Relaxed surfaces of NaKCsSb (P-3m1)

Miller indices refer to the conventional cell with roughly a = 5.7 Å, c = 11.5 Å. A slab's termination, or an adsorbate's site, needn't be the most stable one. Unless it was free, the lattice is the bulk crystal's, which may come from another functional.

A (0001) slab (2 Cs, 2 K, 2 Na and 2 Sb atoms), relaxed in r2SCAN:
8
Lattice="5.6992 0 0 -2.8496 4.9357 0 0 0 26.0121" pbc="T T F"
Cs 0 3.29 8.128
Sb 2.85 1.645 10.285
Na 0 0 10.4
K 0 3.29 12.039
K 2.85 1.645 13.973
Na 0 0 15.613
Sb 0 3.29 15.727
Cs 2.85 1.645 17.884
